Relaxed structures: P-3m1 MgBr2(0001) on P63/mmc MoSe2(0001)

3 cells of MgBr2(0001) on 4 of MoSe2(0001), with [01-10] along [11-20]; the film is strained by +0.0% and +0.0% in the plane and +0.5% along its normal. The learned potential PET-MAD placed the film on the substrate, for up to three pairs of terminations. DFT then relaxed up to 6 Å on each side of the interface, with the rest of the substrate held and the rest of the film rigid, and the same atoms of each slab alone.

The interface (18 Br, 9 Mg, 16 Mo and 32 Se atoms), relaxed in r2SCAN+rVV10:
75
Lattice="6.6199 0 0 -3.31 5.733 0 0 0 56" pbc="T T F"
Se 1.66 0.955 6.95
Se 4.97 0.955 6.95
Se 0.005 3.822 6.95
Se 3.315 3.822 6.95
Mo 0.003 1.91 8.605
Mo 3.313 1.91 8.605
Mo -1.652 4.777 8.605
Mo 1.658 4.777 8.605
Se 1.657 0.954 10.254
Se 4.967 0.954 10.254
Se 0.002 3.821 10.254
Se 3.312 3.821 10.254
Se 0 1.911 13.538
Se 3.31 1.911 13.538
Se -1.655 4.777 13.538
Se 1.655 4.777 13.538
Mo 1.655 0.956 15.198
Mo 4.965 0.956 15.198
Mo 0 3.822 15.198
Mo 3.31 3.822 15.198
Se 0 1.911 16.857
Se 3.31 1.911 16.857
Se -1.655 4.777 16.857
Se 1.655 4.777 16.857
Se 1.655 0.956 20.101
Se 4.965 0.956 20.101
Se 0 3.822 20.101
Se 3.31 3.822 20.101
Mo 0 1.911 21.761
Mo 3.31 1.911 21.761
Mo -1.655 4.777 21.761
Mo 1.655 4.777 21.761
Se 1.655 0.956 23.42
Se 4.965 0.956 23.42
Se 0 3.822 23.42
Se 3.31 3.822 23.42
Se -0.002 1.911 26.68
Se 3.304 1.908 26.677
Se -1.655 4.774 26.679
Se 1.655 4.778 26.678
Mo 1.65 0.951 28.336
Mo 4.961 0.957 28.335
Mo 0.002 3.822 28.337
Mo 3.309 3.819 28.334
Se -0.004 1.912 29.996
Se 3.3 1.907 29.987
Se -1.654 4.771 29.993
Se 1.66 4.782 29.989
Br 0.86 0.276 33.524
Br 4.182 2.188 33.537
Br 0.851 4.089 33.535
Mg 5.277 0.274 35.032
Mg 1.963 2.183 35.031
Mg -1.347 4.097 35.037
Br 3.068 0.273 36.533
Br -0.24 2.183 36.538
Br 3.065 4.096 36.533
Br 0.861 0.271 39.846
Br 4.171 2.182 39.846
Br 0.861 4.093 39.846
Mg 5.276 0.272 41.344
Mg 1.966 2.183 41.344
Mg -1.344 4.094 41.344
Br 3.069 0.271 42.843
Br -0.241 2.182 42.843
Br 3.069 4.093 42.843
Br 0.858 0.266 46.15
Br 4.168 2.177 46.15
Br 0.858 4.088 46.15
Mg 5.27 0.267 47.648
Mg 1.96 2.178 47.648
Mg -1.35 4.089 47.648
Br 3.065 0.267 49.154
Br -0.245 2.178 49.154
Br 3.065 4.089 49.154

The strained slab of P-3m1 MgBr2(0001) alone (18 Br and 9 Mg atoms), relaxed in r2SCAN+rVV10:
27
Lattice="6.6199 0 0 -3.31 5.733 0 0 0 28.8" pbc="T T F"
Br 0.867 0.275 6.636
Br 4.179 2.187 6.637
Br 0.87 4.098 6.638
Mg 5.281 0.279 8.141
Mg 1.97 2.188 8.14
Mg -1.339 4.102 8.141
Br 3.077 0.276 9.642
Br -0.236 2.189 9.639
Br 3.076 4.096 9.64
Br 0.86 0.272 12.856
Br 4.17 2.183 12.856
Br 0.86 4.094 12.856
Mg 5.274 0.272 14.354
Mg 1.964 2.183 14.354
Mg -1.346 4.094 14.354
Br 3.067 0.271 15.853
Br -0.243 2.182 15.853
Br 3.067 4.093 15.853
Br 0.856 0.266 19.16
Br 4.166 2.177 19.16
Br 0.856 4.088 19.16
Mg 5.268 0.267 20.658
Mg 1.958 2.178 20.658
Mg -1.352 4.089 20.658
Br 3.064 0.267 22.164
Br -0.246 2.178 22.164
Br 3.064 4.089 22.164
